Relaxed point defects in Ag2CdSiSe3S (Cm)

Each is one defect in a periodic cell, named by the atoms that it adds and removes. Nearby atoms may have rearranged, and its site needn't be the most stable one. Unless it was free, the lattice is the bulk crystal's, which may come from another functional.

Cu in place of one Cd atom (Ag12Cd5CuS6Se18Si6, charge +1, atomic moments summing to 1.6 μB), relaxed in HSE06:
48
Lattice="3.9692 8.1486 -5.9284 4.0808 8.1486 5.9443 8.05 -8.1486 0.016" pbc="T T T"
S 7.817 4.086 -4.311
S 11.95 0.016 -4.139
Si 6.063 4.101 -3.11
Cu 5.979 8.141 -3.084
Si 10.152 0.001 -2.994
Cd 10.065 4.062 -2.993
Se 5.997 6.014 -1.862
Se 6.042 10.286 -1.864
Se 6.013 -2.262 -1.693
Se 5.996 2.325 -1.67
Se 10.065 -1.8 -1.608
Se 1.992 1.79 -1.645
Se 10.064 1.791 -1.589
Se 14.093 5.809 -1.647
Se 10.023 6.34 -1.593
Se 10.018 9.945 -1.606
Ag 7.973 -6.302 0.045
Ag 4.016 -2.086 0.038
Ag 7.978 -1.926 0.003
Ag 7.968 1.916 0.021
Ag 12.181 2.16 -0.042
Ag 4.098 6.012 -0.022
Ag 12.059 6.009 0.029
Ag 7.865 6.247 -0.041
Ag 7.887 10.071 -0.01
Ag 12.035 10.325 0.018
Ag 7.992 14.501 0.048
Ag 3.999 2.043 0.05
Se 8.34 -4.083 1.485
Se 8.344 4.095 1.481
Se 4.32 8.159 1.508
Se 12.454 8.166 1.518
Se 8.329 12.244 1.452
S 7.769 -0.012 1.638
S 3.866 4.07 1.575
S 11.902 4.063 1.631
S 7.853 8.152 1.633
Se 4.175 -0.021 1.685
Si 2.131 4.045 2.81
Si 6.088 -0.012 2.942
Cd 10.068 -0.041 2.899
Cd 6.096 4.068 2.916
Si 10.163 4.072 2.861
Si 6.135 8.148 2.892
Cd 10.147 8.185 2.881
Cd 6.097 12.222 2.923
Se 10.1 2.266 4.261
Se 6.078 6.354 4.293

Cu in place of one Cd atom (Ag12Cd5CuS6Se18Si6, atomic moments summing to 0.8 μB), relaxed in HSE06:
48
Lattice="3.9692 8.1486 -5.9284 4.0808 8.1486 5.9443 8.05 -8.1486 0.016" pbc="T T T"
S 7.799 4.074 -4.322
S 11.941 0.01 -4.133
Si 6.057 4.097 -3.098
Cu 5.975 8.135 -3.08
Si 10.143 0.002 -2.987
Cd 10.056 4.058 -3.012
Se 6.005 6.009 -1.862
Se 6.033 10.283 -1.873
Se 5.997 -2.258 -1.69
Se 2 1.792 -1.655
Se 5.994 2.307 -1.683
Se 14.108 5.823 -1.655
Se 10.058 -1.8 -1.609
Se 10.053 1.799 -1.598
Se 10.039 6.327 -1.605
Se 10.024 9.949 -1.603
Ag 7.97 -1.901 0.006
Ag 7.972 1.921 0.024
Ag 12.17 2.179 -0.039
Ag 4.099 6.019 -0.029
Ag 12.068 6.006 0.027
Ag 7.894 6.229 -0.039
Ag 7.885 10.071 -0.019
Ag 12.062 10.306 0.012
Ag 8.009 -6.302 0.062
Ag 4.001 -2.075 0.053
Ag 3.998 2.039 0.057
Ag 8.026 14.494 0.057
Se 8.326 12.236 1.45
Se 8.344 -4.07 1.474
Se 8.34 4.088 1.493
Se 4.321 8.169 1.49
Se 12.444 8.157 1.522
S 7.764 0.001 1.645
S 3.851 4.079 1.569
S 11.891 4.071 1.635
S 7.837 8.146 1.616
Se 4.175 -0.012 1.691
Si 2.125 4.047 2.822
Cd 10.071 -0.039 2.892
Cd 6.076 4.061 2.914
Si 10.159 4.072 2.878
Si 6.128 8.149 2.888
Cd 10.128 8.175 2.871
Cd 6.093 12.226 2.92
Si 6.084 -0.01 2.954
Se 10.123 2.259 4.259
Se 6.079 6.354 4.281

Cu in place of one Cd atom (Ag12Cd5CuS6Se18Si6, charge -1), relaxed in HSE06:
48
Lattice="3.9692 8.1486 -5.9284 4.0808 8.1486 5.9443 8.05 -8.1486 0.016" pbc="T T T"
S 7.8 4.074 -4.306
S 11.946 0.005 -4.184
Si 6.071 4.135 -3.051
Cu 5.951 8.131 -3.088
Si 10.177 0.002 -3.025
Cd 10.058 4.067 -3.015
Se 6.006 6.009 -1.799
Se 6.018 10.274 -1.815
Se 6.002 -2.258 -1.686
Se 1.995 1.802 -1.671
Se 6.002 2.311 -1.674
Se 10.054 -1.801 -1.634
Se 10.059 1.8 -1.624
Se 14.097 5.823 -1.642
Se 10.039 6.341 -1.632
Se 10.034 9.944 -1.628
Ag 7.986 -1.897 0.007
Ag 7.984 1.914 0.01
Ag 12.154 2.194 -0.02
Ag 4.081 5.986 -0.023
Ag 12.051 6.007 0.019
Ag 7.905 6.228 -0.032
Ag 7.898 10.077 -0.023
Ag 12.046 10.306 0.017
Ag 8.006 -6.29 0.063
Ag 3.996 -2.075 0.058
Ag 3.997 2.068 0.052
Ag 8.017 14.465 0.054
Se 8.348 -4.063 1.489
Se 8.348 4.083 1.495
Se 4.314 8.161 1.498
Se 12.442 8.156 1.514
Se 8.354 12.226 1.47
Se 4.179 -0.001 1.634
S 7.795 0.004 1.647
S 3.826 4.073 1.603
S 11.889 4.08 1.645
S 7.851 8.15 1.628
Si 6.055 -0.005 2.895
Cd 10.078 -0.047 2.909
Si 2.111 4.008 2.877
Cd 6.067 4.05 2.903
Si 10.158 4.073 2.886
Si 6.13 8.148 2.884
Cd 10.143 8.184 2.888
Cd 6.115 12.231 2.907
Se 10.118 2.262 4.264
Se 6.082 6.341 4.266
